Relaxed structures: In0.5625Ga0.4375As0.0625Sb0.9375/In0.5Al0.5As0.3125Sb0.6875 on In0.125Al0.875Sb(001)

Each layer is strained to the substrate's lattice, and an alloy is one quasirandom cell.

Bulk In0.5Al0.5As0.3125Sb0.6875, strained in its (001) plane (8 Al, 5 As, 8 In and 11 Sb atoms), relaxed in r2SCAN+rVV10:
32
Lattice="8.7823 0 0 0 8.7823 0 0 0 12.3381" pbc="T T T"
Al 0.042 4.409 0.844
Al 4.352 4.42 0.872
In 0.139 8.758 0.894
Al 4.229 8.746 0.96
Sb 6.606 4.487 2.298
Sb 2.181 4.384 2.414
Sb 6.511 8.705 2.39
As 2.272 0.021 2.512
Al 2.131 6.672 3.823
Al 2.211 2.133 3.91
Al 6.684 6.56 3.932
In 6.557 2.244 3.978
As 0.05 6.588 5.202
As 0.133 2.198 5.282
Sb 4.366 6.491 5.298
As 4.238 2.304 5.378
In 0.053 8.765 6.731
In 4.352 0.073 6.804
In 0.13 4.411 6.789
Al 4.241 4.316 6.856
Sb 6.498 4.366 8.294
Sb 6.611 0.018 8.396
As 2.29 4.468 8.387
Sb 2.184 8.694 8.516
Al 2.236 6.436 9.921
In 2.225 2.317 9.956
In 6.544 6.562 10.039
In 6.558 2.215 10.075
Sb 0.126 6.487 11.547
Sb 0.039 2.282 11.662
Sb 4.252 6.59 11.668
Sb 4.347 2.179 11.783

A superlattice of the two layers (14 Al, 10 As, 10 Ga, 24 In and 38 Sb atoms), relaxed in r2SCAN:
96
Lattice="8.7823 0 0 0 8.7823 0 0 0 37.7766" pbc="T T T"
In 0.022 4.401 0.567
Ga 4.367 4.302 0.689
In 8.764 8.764 0.69
Ga 4.406 0.059 0.754
Sb 2.255 4.383 2.24
Sb 6.523 4.43 2.236
Sb 2.279 0.008 2.294
Sb 6.497 8.73 2.386
Ga 6.523 6.518 3.893
In 2.222 2.217 3.982
In 6.562 2.254 4.007
In 2.234 6.567 3.961
Sb 8.663 6.552 5.479
Sb 4.488 6.47 5.613
Sb 0.016 2.222 5.668
Sb 4.374 2.331 5.753
In 4.431 8.75 7.227
Ga 4.337 4.448 7.347
In 0.063 4.452 7.348
In 8.729 8.721 7.251
As 2.31 4.507 8.82
Sb 6.485 4.403 8.929
Sb 2.208 8.67 8.893
Sb 6.56 0.001 9.017
In 2.253 2.311 10.37
Ga 2.263 6.47 10.371
Ga 6.531 2.227 10.469
Ga 6.546 6.566 10.472
Sb 0.03 6.523 11.841
Sb 8.7 2.246 11.942
Sb 4.386 6.562 12.025
Sb 4.475 2.215 12.129
In 8.767 8.742 13.546
Ga 4.443 4.428 13.624
Ga 4.407 8.744 13.582
In 8.721 4.425 13.676
Sb 2.282 0.009 15.136
Sb 2.307 4.391 15.155
Sb 6.498 8.669 15.229
Sb 6.46 4.5 15.343
In 2.238 6.594 16.847
In 2.276 2.198 16.866
In 6.504 2.152 16.894
Ga 6.509 6.629 16.94
Sb 8.715 6.559 18.438
Sb 0.012 2.245 18.487
Sb 4.418 6.644 18.603
Sb 4.372 2.153 18.714
Al 0.005 4.405 20.001
Al 4.379 4.431 20.099
In 0.083 0.008 20.168
Al 4.271 8.759 20.262
Sb 2.159 4.404 21.592
Sb 6.619 4.472 21.553
Sb 6.51 8.729 21.728
As 2.257 0.023 21.751
Al 2.205 2.154 23.144
Al 2.119 6.668 23.064
Al 6.691 6.545 23.203
In 6.561 2.269 23.287
As 0.055 6.584 24.476
As 0.15 2.21 24.562
Sb 4.357 6.484 24.557
As 4.219 2.315 24.65
In 0.059 8.767 26.011
In 4.345 0.071 26.079
Al 4.233 4.322 26.138
In 0.133 4.415 26.079
Sb 6.494 4.367 27.584
Sb 6.61 0.019 27.686
As 2.29 4.469 27.679
Sb 2.184 8.692 27.813
Al 2.235 6.428 29.221
In 2.224 2.322 29.258
In 6.551 6.559 29.346
In 6.564 2.219 29.381
Sb 0.138 6.463 30.87
Sb 0.047 2.299 30.985
Sb 4.246 6.574 30.973
Sb 4.344 2.185 31.09
Al 4.351 4.417 32.542
In 0.162 8.754 32.53
Al 0.057 4.407 32.553
Al 4.218 8.739 32.588
Sb 6.593 4.482 33.991
Sb 6.51 8.682 33.971
Sb 2.21 4.369 34.146
As 2.284 0.014 34.174
Al 2.146 6.691 35.529
Al 2.245 2.088 35.641
In 6.544 2.178 35.597
Al 6.671 6.598 35.582
As 0.09 2.145 36.924
As 0.024 6.63 36.855
Sb 4.396 6.599 37.038
As 4.318 2.158 37.118
